Relaxed structures from a DFT study of these cases:
- Al (Fm-3m)
- pseudomorphic Al on bare MgO(100)

They can include metastable forms and reference structures, such as a clean host or a free molecule. Learned potentials proposed many of the starting structures, and made any amorphous part.

A clean slab (3 Mg and 3 O atoms), relaxed in r2SCAN+rVV10 with the first 2 atoms held:
6
Lattice="2.9664 0 0 0 2.9664 0 0 0 26.2" pbc="T T F"
O 0 0 2
Mg 1.483 1.483 2.04
Mg 0 0 4.121
O 1.483 1.483 4.121
O 0 0 6.241
Mg 1.483 1.483 6.202

Whole layers (1 Al, 3 Mg and 3 O atoms), relaxed in r2SCAN+rVV10 with the first 2 atoms held:
7
Lattice="2.9664 0 0 0 2.9664 0 0 0 26.2" pbc="T T F"
O 0 0 2
Mg 1.483 1.483 2.04
Mg 0 0 4.11
O 1.483 1.483 4.135
O 0 0 6.217
Mg 1.483 1.483 6.251
Al 0 0 8.39

Whole layers (1 Al, 3 Mg and 3 O atoms), relaxed in r2SCAN+rVV10 with the first 2 atoms held:
7
Lattice="2.9664 0 0 0 2.9664 0 0 0 26.2" pbc="T T F"
O 0 0 2
Mg 1.483 1.483 2.04
Mg 0 0 4.12
O 1.483 1.483 4.122
O 0 0 6.24
Mg 1.483 1.483 6.208
Al 1.483 1.483 9.88

Whole layers (1 Al, 3 Mg and 3 O atoms), relaxed in r2SCAN+rVV10 with the first 2 atoms held:
7
Lattice="2.9664 0 0 0 2.9664 0 0 0 26.2" pbc="T T F"
O 0 0 2
Mg 1.483 1.483 2.04
Mg 0 0 4.12
O 1.483 1.483 4.124
O 0 0 6.238
Mg 1.483 1.483 6.217
Al 1.483 0 9.402

A clean slab (3 Mg and 3 O atoms), relaxed in PBEsol with the first 2 atoms held:
6
Lattice="2.9664 0 0 0 2.9664 0 0 0 26.2" pbc="T T F"
O 0 0 2
Mg 1.483 1.483 2.04
Mg 0 0 4.135
O 1.483 1.483 4.135
Mg 1.483 1.483 6.228
O 0 0 6.272

Whole layers (1 Al, 3 Mg and 3 O atoms), relaxed in PBEsol with the first 2 atoms held:
7
Lattice="2.9664 0 0 0 2.9664 0 0 0 26.2" pbc="T T F"
O 0 0 2
Mg 1.483 1.483 2.04
Mg 0 0 4.123
O 1.483 1.483 4.15
O 0 0 6.253
Mg 1.483 1.483 6.278
Al 0 0 8.447

A clean slab (3 Mg and 3 O atoms), relaxed in rev-vdW-DF2 with the first 2 atoms held:
6
Lattice="2.9664 0 0 0 2.9664 0 0 0 26.2" pbc="T T F"
O 0 0 2
Mg 1.483 1.483 2.04
Mg 0 0 4.151
O 1.483 1.483 4.152
O 0 0 6.301
Mg 1.483 1.483 6.264

Whole layers (1 Al, 3 Mg and 3 O atoms), relaxed in rev-vdW-DF2 with the first 2 atoms held:
7
Lattice="2.9664 0 0 0 2.9664 0 0 0 26.2" pbc="T T F"
O 0 0 2
Mg 1.483 1.483 2.04
Mg 0 0 4.139
O 1.483 1.483 4.167
O 0 0 6.287
Mg 1.483 1.483 6.306
Al 0 0 8.545

Whole layers (2 Al, 3 Mg and 3 O atoms), relaxed in r2SCAN+rVV10 with the first 2 atoms held:
8
Lattice="2.9664 0 0 0 2.9664 0 0 0 26.2" pbc="T T F"
O 0 0 2
Mg 1.483 1.483 2.04
Mg 0 0 4.119
O 1.483 1.483 4.124
O 0 0 6.236
Mg 1.483 1.483 6.216
Al 1.483 0 9.437
Al 0 1.483 11.367

Whole layers (2 Al, 3 Mg and 3 O atoms), relaxed in r2SCAN+rVV10 with the first 2 atoms held:
8
Lattice="2.9664 0 0 0 2.9664 0 0 0 26.2" pbc="T T F"
O 0 0 2
Mg 1.483 1.483 2.04
Mg 0 0 4.12
O 1.483 1.483 4.122
O 0 0 6.239
Mg 1.483 1.483 6.209
Al 1.483 1.483 9.796
Al 0 0 11.723

Whole layers (2 Al, 3 Mg and 3 O atoms), relaxed in PBEsol with the first 2 atoms held:
8
Lattice="2.9664 0 0 0 2.9664 0 0 0 26.2" pbc="T T F"
O 0 0 2
Mg 1.483 1.483 2.04
Mg 0 0 4.125
O 1.483 1.483 4.147
O 0 0 6.26
Mg 1.483 1.483 6.28
Al 0 0 8.491
Al 1.483 1.483 10.388

Whole layers (2 Al, 3 Mg and 3 O atoms), relaxed in rev-vdW-DF2 with the first 2 atoms held:
8
Lattice="2.9664 0 0 0 2.9664 0 0 0 26.2" pbc="T T F"
O 0 0 2
Mg 1.483 1.483 2.04
Mg 0 0 4.144
O 1.483 1.483 4.16
O 0 0 6.288
Mg 1.483 1.483 6.308
Al 0 0 8.656
Al 1.483 1.483 10.652

Whole layers (2 Al, 3 Mg and 3 O atoms), relaxed in r2SCAN+rVV10 with the first 2 atoms held:
8
Lattice="2.9664 0 0 0 2.9664 0 0 0 26.2" pbc="T T F"
O 0 0 2
Mg 1.483 1.483 2.04
Mg 0 0 4.106
O 1.483 1.483 4.138
O 0 0 6.229
Mg 1.483 1.483 6.246
Al 0 0 8.386
Al 1.483 1.483 10.192

Whole layers (3 Al, 3 Mg and 3 O atoms), relaxed in r2SCAN+rVV10 with the first 2 atoms held:
9
Lattice="2.9664 0 0 0 2.9664 0 0 0 26.2" pbc="T T F"
O 0 0 2
Mg 1.483 1.483 2.04
Mg 0 0 4.119
O 1.483 1.483 4.124
O 0 0 6.235
Mg 1.483 1.483 6.216
Al 1.483 0 9.421
Al 0 1.483 11.31
Al 1.483 0 13.205

Whole layers (3 Al, 3 Mg and 3 O atoms), relaxed in r2SCAN+rVV10 with the first 2 atoms held:
9
Lattice="2.9664 0 0 0 2.9664 0 0 0 26.2" pbc="T T F"
O 0 0 2
Mg 1.483 1.483 2.04
Mg 0 0 4.12
O 1.483 1.483 4.123
O 0 0 6.238
Mg 1.483 1.483 6.21
Al 1.483 1.483 9.732
Al 0 0 11.631
Al 1.483 1.483 13.533

Whole layers (3 Al, 3 Mg and 3 O atoms), relaxed in PBEsol with the first 2 atoms held:
9
Lattice="2.9664 0 0 0 2.9664 0 0 0 26.2" pbc="T T F"
O 0 0 2
Mg 1.483 1.483 2.04
Mg 0 0 4.127
O 1.483 1.483 4.144
O 0 0 6.256
Mg 1.483 1.483 6.279
Al 0 0 8.555
Al 1.483 1.483 10.43
Al 0 0 12.334

Whole layers (3 Al, 3 Mg and 3 O atoms), relaxed in rev-vdW-DF2 with the first 2 atoms held:
9
Lattice="2.9664 0 0 0 2.9664 0 0 0 26.2" pbc="T T F"
O 0 0 2
Mg 1.483 1.483 2.04
Mg 0 0 4.146
O 1.483 1.483 4.157
O 0 0 6.287
Mg 1.483 1.483 6.301
Al 0 0 8.832
Al 1.483 1.483 10.823
Al 0 0 12.815

Whole layers (3 Al, 3 Mg and 3 O atoms), relaxed in r2SCAN+rVV10 with the first 2 atoms held:
9
Lattice="2.9664 0 0 0 2.9664 0 0 0 26.2" pbc="T T F"
O 0 0 2
Mg 1.483 1.483 2.04
Mg 0 0 4.113
O 1.483 1.483 4.129
O 0 0 6.221
Mg 1.483 1.483 6.25
Al 0 0 8.485
Al 1.483 1.483 10.32
Al 0 0 12.198
